Relaxed structures: P4/nmm Ta2Se(001) on Fm-3m Cu(100)

5 cells of Ta2Se(001) on 9 of Cu(100), with [2-10] along [011]; the film is strained by +0.6% and +0.6% in the plane and −0.2% along its normal. The learned potential PET-MAD placed the film on the substrate, for up to three pairs of terminations. DFT then relaxed up to 6 Å on each side of the interface, with the rest of the substrate held and the rest of the film rigid, and the same atoms of each slab alone.

The interface (63 Cu, 20 Se and 40 Ta atoms), relaxed in r2SCAN+rVV10:
123
Lattice="7.5718 0 0 0 7.5718 0 0 0 43.2" pbc="T T F"
Cu 0 2.523 6.677
Cu 2.524 2.523 6.677
Cu 5.048 2.523 6.677
Cu 0 5.047 6.677
Cu 2.524 5.047 6.677
Cu 5.048 5.047 6.677
Cu 0 7.57 6.677
Cu 2.524 7.57 6.677
Cu 5.048 7.57 6.677
Cu 1.261 1.261 8.395
Cu 3.785 1.261 8.395
Cu 6.309 1.261 8.395
Cu 1.261 3.784 8.395
Cu 3.785 3.784 8.395
Cu 6.309 3.784 8.395
Cu 1.261 6.308 8.395
Cu 3.785 6.308 8.395
Cu 6.309 6.308 8.395
Cu 0.001 0.001 10.172
Cu 2.525 0.001 10.172
Cu 5.048 0.001 10.172
Cu 0.001 2.525 10.172
Cu 2.525 2.525 10.172
Cu 5.048 2.525 10.172
Cu 0.001 5.049 10.172
Cu 2.525 5.049 10.172
Cu 5.048 5.049 10.172
Cu 1.262 1.262 11.926
Cu 3.786 1.262 11.926
Cu 6.31 1.262 11.926
Cu 1.262 3.786 11.926
Cu 3.786 3.786 11.926
Cu 6.31 3.786 11.926
Cu 1.262 6.31 11.926
Cu 3.786 6.31 11.926
Cu 6.31 6.31 11.926
Cu 0 0.002 13.727
Cu 2.526 0.002 13.717
Cu 5.048 0 13.72
Cu 2.529 2.525 13.725
Cu 5.048 2.528 13.724
Cu 7.57 2.525 13.719
Cu 0.001 5.047 13.718
Cu 2.525 5.043 13.724
Cu 5.044 5.048 13.723
Cu 1.267 1.265 15.498
Cu 3.795 1.261 15.504
Cu 6.31 1.269 15.503
Cu 1.262 3.78 15.503
Cu 3.787 3.785 15.52
Cu 6.31 3.795 15.502
Cu 1.262 6.307 15.495
Cu 3.781 6.309 15.501
Cu 6.305 6.313 15.499
Cu 0.004 0.004 17.221
Cu 0.017 2.531 17.25
Cu 7.557 5.06 17.244
Cu 2.523 7.553 17.24
Cu 5.051 0.014 17.251
Cu 2.531 2.505 17.255
Cu 5.066 2.531 17.259
Cu 2.509 5.04 17.251
Cu 5.039 5.063 17.255
Se 3.077 1.621 19.618
Se 6.143 3.115 19.608
Se 1.585 4.679 19.617
Se 4.641 6.178 19.608
Se 0.08 0.107 19.654
Ta 5.369 0.863 20.861
Ta 0.828 2.389 20.862
Ta 3.864 3.902 20.864
Ta 6.897 5.404 20.86
Ta 2.355 6.932 20.86
Ta 0.076 0.111 22.51
Ta 3.104 1.63 22.5
Ta 6.131 3.139 22.498
Ta 1.594 4.655 22.501
Ta 4.621 6.166 22.499
Ta 5.377 0.869 24.022
Ta 0.834 2.383 24.022
Ta 3.862 3.898 24.022
Ta 6.891 5.412 24.022
Ta 2.348 6.926 24.022
Ta 0.077 0.113 25.643
Ta 3.105 1.627 25.643
Ta 6.134 3.141 25.643
Ta 1.591 4.656 25.643
Ta 4.62 6.17 25.643
Se 5.375 0.867 26.847
Se 0.832 2.382 26.847
Se 3.861 3.896 26.847
Se 6.89 5.41 26.847
Se 2.346 6.925 26.847
Se 0.076 0.111 29.639
Se 3.104 1.625 29.639
Se 6.133 3.14 29.639
Se 1.59 4.654 29.639
Se 4.619 6.169 29.639
Ta 5.378 0.869 30.842
Ta 0.835 2.384 30.842
Ta 3.863 3.898 30.842
Ta 6.892 5.412 30.842
Ta 2.349 6.927 30.842
Ta 0.077 0.111 32.463
Ta 3.106 1.626 32.463
Ta 6.134 3.14 32.463
Ta 1.591 4.654 32.463
Ta 4.62 6.169 32.463
Ta 5.378 0.87 33.975
Ta 0.835 2.384 33.975
Ta 3.864 3.899 33.975
Ta 6.892 5.413 33.975
Ta 2.349 6.927 33.975
Ta 0.074 0.11 35.571
Ta 3.103 1.624 35.571
Ta 6.132 3.139 35.571
Ta 1.589 4.653 35.571
Ta 4.617 6.167 35.571
Se 5.373 0.869 36.769
Se 0.83 2.384 36.769
Se 3.859 3.898 36.769
Se 6.888 5.413 36.769
Se 2.345 6.927 36.769

The strained slab of P4/nmm Ta2Se(001) alone (20 Se and 40 Ta atoms), relaxed in r2SCAN+rVV10:
60
Lattice="7.5718 0 0 0 7.5718 0 0 0 30.24" pbc="T T F"
Se 0.082 0.118 6.558
Se 3.111 1.632 6.558
Se 6.14 3.146 6.558
Se 1.597 4.661 6.558
Se 4.625 6.175 6.558
Ta 5.383 0.875 7.77
Ta 0.84 2.39 7.77
Ta 3.868 3.904 7.77
Ta 6.897 5.418 7.77
Ta 2.354 6.933 7.77
Ta 0.082 0.117 9.379
Ta 3.111 1.631 9.379
Ta 6.139 3.146 9.379
Ta 1.596 4.66 9.379
Ta 4.625 6.175 9.379
Ta 5.382 0.874 10.9
Ta 0.839 2.388 10.9
Ta 3.868 3.903 10.9
Ta 6.896 5.417 10.9
Ta 2.353 6.932 10.9
Ta 0.082 0.118 12.521
Ta 3.111 1.632 12.521
Ta 6.14 3.147 12.521
Ta 1.597 4.661 12.521
Ta 4.625 6.175 12.521
Se 5.381 0.873 13.725
Se 0.837 2.387 13.725
Se 3.866 3.901 13.725
Se 6.895 5.416 13.725
Se 2.352 6.93 13.725
Se 0.081 0.116 16.517
Se 3.11 1.631 16.517
Se 6.139 3.145 16.517
Se 1.595 4.659 16.517
Se 4.624 6.174 16.517
Ta 5.383 0.875 17.721
Ta 0.84 2.389 17.721
Ta 3.869 3.903 17.721
Ta 6.897 5.418 17.721
Ta 2.354 6.932 17.721
Ta 0.082 0.117 19.341
Ta 3.111 1.631 19.341
Ta 6.14 3.145 19.341
Ta 1.597 4.66 19.341
Ta 4.625 6.174 19.341
Ta 5.383 0.875 20.853
Ta 0.84 2.389 20.853
Ta 3.869 3.904 20.853
Ta 6.898 5.418 20.853
Ta 2.355 6.932 20.853
Ta 0.08 0.115 22.449
Ta 3.108 1.629 22.449
Ta 6.137 3.144 22.449
Ta 1.594 4.658 22.449
Ta 4.623 6.172 22.449
Se 5.379 0.875 23.647
Se 0.836 2.389 23.647
Se 3.864 3.903 23.647
Se 6.893 5.418 23.647
Se 2.35 6.932 23.647
